Relaxed crystal structures

Na4AlTiSi2O8(PO4) (Cc), relaxed in r2SCAN:
{"group": "Cc", "cell": {"a": 15.175, "b": 8.823, "c": 8.724, "beta": 125.66}, "sites": [["Na", "4a", 0, 0.0587, 0], ["Na", "4a", 0.0603, 0.2494, 0.7427], ["Na", "4a", 0.1337, 0.4321, 0.5023], ["Na", "4a", 0.3022, 0.1217, 0.9609], ["Al", "4a", 0.421, 0.2602, 0.811], ["Ti", "4a", 0.2101, 0.2482, 0.1852], ["Si", "4a", 0.1709, 0.1083, 0.5], ["Si", "4a", 0.3189, 0.458, 0.0014], ["P", "4a", 0.4618, 0.1031, 0.5072], ["O", "4a", 0.0513, 0.3212, -0.0005], ["O", "4a", 0.0721, 0.1872, 0.4928], ["O", "4a", 0.1627, 0.0766, 0.0045], ["O", "4a", 0.1624, 0.1381, 0.3059], ["O", "4a", 0.2319, 0.3531, 0.0067], ["O", "4a", 0.2425, 0.4311, 0.3172], ["O", "4a", 0.284, 0.1757, 0.6754], ["O", "4a", 0.3553, 0.1671, 0.3316], ["O", "4a", 0.3956, 0.4376, 0.6838], ["O", "4a", 0.3969, 0.348, 0.9817], ["O", "4a", 0.4704, 0.1414, 0.6858], ["O", "4a", 0.4689, 0.0688, 0.9951]]}

Na4AlHfSi2O8(PO4) (Cc), relaxed in r2SCAN:
{"group": "Cc", "cell": {"a": 15.234, "b": 9.129, "c": 8.937, "beta": 125.5}, "sites": [["Na", "4a", 0, 0.0555, 0], ["Na", "4a", 0.0515, 0.248, 0.7229], ["Na", "4a", 0.1247, 0.4284, 0.4931], ["Na", "4a", 0.294, 0.1195, 0.9201], ["Al", "4a", 0.4149, 0.2821, 0.7835], ["Hf", "4a", 0.2089, 0.2469, 0.1747], ["Si", "4a", 0.168, 0.1109, 0.4865], ["Si", "4a", 0.3142, 0.451, -0.0205], ["P", "4a", 0.4639, 0.1066, 0.5181], ["O", "4a", 0.047, 0.3203, -0.0063], ["O", "4a", 0.0677, 0.1809, 0.482], ["O", "4a", 0.1655, 0.0682, 0.0009], ["O", "4a", 0.151, 0.1333, 0.2913], ["O", "4a", 0.2306, 0.3463, -0.0116], ["O", "4a", 0.24, 0.4414, 0.3041], ["O", "4a", 0.2809, 0.1855, 0.6518], ["O", "4a", 0.3557, 0.1586, 0.3459], ["O", "4a", 0.3924, 0.4518, 0.6632], ["O", "4a", 0.3912, 0.3472, 0.9546], ["O", "4a", 0.4735, 0.1598, 0.6895], ["O", "4a", 0.4743, 0.0585, 1.0211]]}

Na4AlSnSi2O8(PO4) (Cc), no spin, relaxed in r2SCAN:
{"group": "Cc", "cell": {"a": 15.282, "b": 8.927, "c": 8.812, "beta": 125.5}, "sites": [["Na", "4a", 0, 0.0569, 0], ["Na", "4a", 0.0584, 0.2491, 0.7358], ["Na", "4a", 0.1319, 0.4303, 0.4958], ["Na", "4a", 0.2994, 0.1206, 0.9504], ["Al", "4a", 0.4194, 0.2636, 0.8045], ["Sn", "4a", 0.2103, 0.2489, 0.1849], ["Si", "4a", 0.1697, 0.1079, 0.4979], ["Si", "4a", 0.3187, 0.4559, -0.0025], ["P", "4a", 0.4627, 0.101, 0.5071], ["O", "4a", 0.0515, 0.3254, -0.003], ["O", "4a", 0.0707, 0.1874, 0.488], ["O", "4a", 0.1596, 0.0752, 0.0011], ["O", "4a", 0.1579, 0.1255, 0.3028], ["O", "4a", 0.2339, 0.3493, 0.005], ["O", "4a", 0.2355, 0.4446, 0.312], ["O", "4a", 0.2827, 0.1767, 0.6693], ["O", "4a", 0.3604, 0.1638, 0.3293], ["O", "4a", 0.3937, 0.438, 0.6761], ["O", "4a", 0.3961, 0.349, 0.975], ["O", "4a", 0.4696, 0.144, 0.6815], ["O", "4a", 0.4687, 0.069, 0.9966]]}

Na4AlHfSi2O8(PO4) (Cc), relaxed in PBE0:
{"group": "Cc", "cell": {"a": 15.215, "b": 9.169, "c": 8.977, "beta": 125.11}, "sites": [["Na", "4a", 0, 0.0537, 0], ["Na", "4a", 0.0457, 0.2513, 0.7091], ["Na", "4a", 0.1186, 0.4275, 0.4811], ["Na", "4a", 0.29, 0.1195, 0.9067], ["Al", "4a", 0.4095, 0.287, 0.7688], ["Hf", "4a", 0.2068, 0.2472, 0.1657], ["Si", "4a", 0.1656, 0.1116, 0.4778], ["Si", "4a", 0.3095, 0.4509, -0.0335], ["P", "4a", 0.4603, 0.1108, 0.5094], ["O", "4a", 0.0453, 0.3178, -0.0112], ["O", "4a", 0.0632, 0.1792, 0.4687], ["O", "4a", 0.166, 0.0664, -0.0023], ["O", "4a", 0.1513, 0.1322, 0.2858], ["O", "4a", 0.2272, 0.3462, -0.0217], ["O", "4a", 0.2359, 0.4414, 0.2938], ["O", "4a", 0.2759, 0.19, 0.6412], ["O", "4a", 0.3545, 0.1639, 0.3375], ["O", "4a", 0.3882, 0.4538, 0.649], ["O", "4a", 0.3867, 0.3482, 0.9407], ["O", "4a", 0.4681, 0.1643, 0.6777], ["O", "4a", 0.4699, 0.0533, 1.0132]]}

Na4GaTiGe2O8(PO4) (Cc), relaxed in r2SCAN:
{"group": "Cc", "cell": {"a": 15.541, "b": 9.099, "c": 8.961, "beta": 126.02}, "sites": [["Na", "4a", 0, 0.0545, 0], ["Na", "4a", 0.0535, 0.2558, 0.736], ["Na", "4a", 0.1181, 0.4409, 0.4884], ["Na", "4a", 0.2978, 0.1234, 0.9443], ["Ga", "4a", 0.419, 0.2638, 0.802], ["Ti", "4a", 0.2066, 0.2458, 0.1766], ["Ge", "4a", 0.1665, 0.108, 0.4879], ["Ge", "4a", 0.3136, 0.4575, -0.005], ["P", "4a", 0.4583, 0.1116, 0.5012], ["O", "4a", 0.0447, 0.3143, -0.0086], ["O", "4a", 0.0699, 0.1957, 0.4973], ["O", "4a", 0.1605, 0.0848, -0.006], ["O", "4a", 0.1577, 0.1295, 0.2846], ["O", "4a", 0.2193, 0.3526, -0.0042], ["O", "4a", 0.2341, 0.4218, 0.3073], ["O", "4a", 0.2831, 0.1811, 0.6749], ["O", "4a", 0.3512, 0.1736, 0.3308], ["O", "4a", 0.4054, 0.4479, 0.6957], ["O", "4a", 0.3968, 0.3392, 0.9825], ["O", "4a", 0.4709, 0.1494, 0.6796], ["O", "4a", 0.4649, 0.055, 0.9916]]}

Li4GaTiSi2O8(PO4) (Cc), relaxed in r2SCAN:
{"group": "Cc", "cell": {"a": 15.056, "b": 8.809, "c": 8.465, "beta": 127.51}, "sites": [["Li", "4a", 0, 0.0367, 0], ["Li", "4a", 0.0153, 0.2558, 0.7343], ["Li", "4a", 0.0888, 0.469, 0.4649], ["Li", "4a", 0.219, 0.1856, 0.8469], ["Ga", "4a", 0.41, 0.2561, 0.8302], ["Ti", "4a", 0.1893, 0.2451, 0.1788], ["Si", "4a", 0.1506, 0.0983, 0.4852], ["Si", "4a", 0.3009, 0.4588, 0.0147], ["P", "4a", 0.4479, 0.0956, 0.5174], ["O", "4a", 0.0227, 0.3244, -0.0267], ["O", "4a", 0.0677, 0.1684, 0.5323], ["O", "4a", 0.1374, 0.0878, -0.0289], ["O", "4a", 0.1202, 0.1378, 0.269], ["O", "4a", 0.1972, 0.3661, -0.0139], ["O", "4a", 0.2357, 0.4189, 0.3312], ["O", "4a", 0.2705, 0.16, 0.6689], ["O", "4a", 0.3278, 0.1413, 0.3453], ["O", "4a", 0.3842, 0.4539, 0.7221], ["O", "4a", 0.3742, 0.3306, 1.0044], ["O", "4a", 0.4753, 0.1402, 0.7168], ["O", "4a", 0.4728, 0.0743, 1.0275]]}

Li4AlZrSi2O8(PO4) (Cc), relaxed in r2SCAN:
{"group": "Cc", "cell": {"a": 15.475, "b": 8.909, "c": 8.554, "beta": 127.9}, "sites": [["Li", "4a", 0, -0.0187, 0], ["Li", "4a", -0.0724, 0.293, 0.5643], ["Li", "4a", 0.0702, 0.4101, 0.4014], ["Li", "4a", 0.1779, 0.1767, 0.6963], ["Al", "4a", 0.3849, 0.2586, 0.6842], ["Zr", "4a", 0.1627, 0.2533, 0.0289], ["Si", "4a", 0.1319, 0.1054, 0.3612], ["Si", "4a", 0.283, 0.4611, -0.148], ["P", "4a", 0.4226, 0.0899, 0.3945], ["O", "4a", -0.0059, 0.339, -0.1585], ["O", "4a", 0.0478, 0.1789, 0.3963], ["O", "4a", 0.1132, 0.0779, -0.1728], ["O", "4a", 0.1003, 0.1493, 0.1487], ["O", "4a", 0.2156, 0.3344, -0.1249], ["O", "4a", 0.1911, 0.4686, 0.1333], ["O", "4a", 0.2503, 0.1628, 0.5507], ["O", "4a", 0.3059, 0.1413, 0.2299], ["O", "4a", 0.3496, 0.4129, 0.5189], ["O", "4a", 0.3742, 0.3603, 0.8614], ["O", "4a", 0.451, 0.1326, 0.5949], ["O", "4a", 0.439, 0.0812, 0.897]]}

Na4AlZrSi2O8(PO4) (Cc), relaxed in r2SCAN:
{"group": "Cc", "cell": {"a": 15.255, "b": 9.165, "c": 8.954, "beta": 125.47}, "sites": [["Na", "4a", 0, 0.0554, 0], ["Na", "4a", 0.0513, 0.247, 0.7225], ["Na", "4a", 0.1237, 0.4284, 0.4937], ["Na", "4a", 0.2942, 0.1192, 0.9184], ["Al", "4a", 0.4144, 0.284, 0.7818], ["Zr", "4a", 0.2089, 0.2465, 0.1745], ["Si", "4a", 0.1676, 0.1116, 0.4858], ["Si", "4a", 0.3141, 0.4503, -0.0217], ["P", "4a", 0.4641, 0.106, 0.5206], ["O", "4a", 0.0457, 0.3206, -0.0068], ["O", "4a", 0.0673, 0.1801, 0.4817], ["O", "4a", 0.1659, 0.0668, 0.0006], ["O", "4a", 0.1492, 0.134, 0.2897], ["O", "4a", 0.2304, 0.3459, -0.0138], ["O", "4a", 0.241, 0.4419, 0.3035], ["O", "4a", 0.2803, 0.187, 0.6499], ["O", "4a", 0.3549, 0.1543, 0.3486], ["O", "4a", 0.3921, 0.453, 0.662], ["O", "4a", 0.3911, 0.3471, 0.9533], ["O", "4a", 0.4736, 0.1611, 0.691], ["O", "4a", 0.476, 0.0583, 1.0269]]}

Li4AlTiSi2O8(PO4) (Cc), relaxed in r2SCAN:
{"group": "Cc", "cell": {"a": 15.04, "b": 8.716, "c": 8.437, "beta": 127.76}, "sites": [["Li", "4a", 0, 0.0158, 0], ["Li", "4a", 0.0117, 0.2641, 0.7189], ["Li", "4a", 0.1006, 0.4392, 0.4932], ["Li", "4a", 0.2091, 0.1731, 0.8192], ["Al", "4a", 0.4129, 0.2516, 0.8125], ["Ti", "4a", 0.1912, 0.2476, 0.1529], ["Si", "4a", 0.1548, 0.1021, 0.4678], ["Si", "4a", 0.3068, 0.4609, -0.0117], ["P", "4a", 0.4501, 0.0946, 0.503], ["O", "4a", 0.0272, 0.3329, -0.0415], ["O", "4a", 0.0712, 0.1809, 0.508], ["O", "4a", 0.1366, 0.0849, -0.0503], ["O", "4a", 0.1262, 0.1387, 0.2522], ["O", "4a", 0.2129, 0.3496, -0.0307], ["O", "4a", 0.2287, 0.4357, 0.2838], ["O", "4a", 0.2756, 0.1605, 0.6582], ["O", "4a", 0.3313, 0.1488, 0.3309], ["O", "4a", 0.3817, 0.433, 0.6821], ["O", "4a", 0.3937, 0.3508, 0.9889], ["O", "4a", 0.4765, 0.1378, 0.7026], ["O", "4a", 0.468, 0.0793, 1.0061]]}

Na4AlTiGe2O8(PO4) (Cc), relaxed in r2SCAN:
{"group": "Cc", "cell": {"a": 15.428, "b": 9.029, "c": 8.891, "beta": 125.76}, "sites": [["Na", "4a", 0, 0.055, 0], ["Na", "4a", 0.0539, 0.2551, 0.7384], ["Na", "4a", 0.1196, 0.4424, 0.4928], ["Na", "4a", 0.2969, 0.1248, 0.9479], ["Al", "4a", 0.4194, 0.2625, 0.8067], ["Ti", "4a", 0.2062, 0.2455, 0.1785], ["Ge", "4a", 0.1673, 0.1111, 0.4932], ["Ge", "4a", 0.3154, 0.459, -0.0018], ["P", "4a", 0.4566, 0.11, 0.504], ["O", "4a", 0.0445, 0.3162, -0.0039], ["O", "4a", 0.0671, 0.1992, 0.4937], ["O", "4a", 0.1591, 0.0831, -0.0039], ["O", "4a", 0.1577, 0.1286, 0.2873], ["O", "4a", 0.2207, 0.3506, -0.0028], ["O", "4a", 0.2328, 0.4233, 0.307], ["O", "4a", 0.285, 0.1855, 0.6776], ["O", "4a", 0.3508, 0.1729, 0.3306], ["O", "4a", 0.4034, 0.4396, 0.6956], ["O", "4a", 0.3983, 0.3415, 0.9814], ["O", "4a", 0.4654, 0.1486, 0.6801], ["O", "4a", 0.4627, 0.0581, 0.9924]]}

Na4GaTiSi2O8(PO4) (Cc), relaxed in r2SCAN:
{"group": "Cc", "cell": {"a": 15.276, "b": 8.898, "c": 8.783, "beta": 125.81}, "sites": [["Na", "4a", 0, 0.0574, 0], ["Na", "4a", 0.0592, 0.2501, 0.7397], ["Na", "4a", 0.1322, 0.431, 0.4992], ["Na", "4a", 0.3022, 0.1211, 0.9552], ["Ga", "4a", 0.4208, 0.2617, 0.8057], ["Ti", "4a", 0.2103, 0.2479, 0.1835], ["Si", "4a", 0.1707, 0.1051, 0.4957], ["Si", "4a", 0.3169, 0.4563, -0.0021], ["P", "4a", 0.4637, 0.105, 0.5059], ["O", "4a", 0.0512, 0.3185, -0.0045], ["O", "4a", 0.0752, 0.1837, 0.4969], ["O", "4a", 0.1638, 0.0785, 0.0021], ["O", "4a", 0.1619, 0.1378, 0.3029], ["O", "4a", 0.2304, 0.3543, 0.0052], ["O", "4a", 0.2429, 0.4297, 0.3176], ["O", "4a", 0.2832, 0.1702, 0.6719], ["O", "4a", 0.3556, 0.1679, 0.334], ["O", "4a", 0.3974, 0.4461, 0.6837], ["O", "4a", 0.3949, 0.3457, 0.9813], ["O", "4a", 0.4764, 0.1423, 0.6873], ["O", "4a", 0.4718, 0.0651, 0.9967]]}
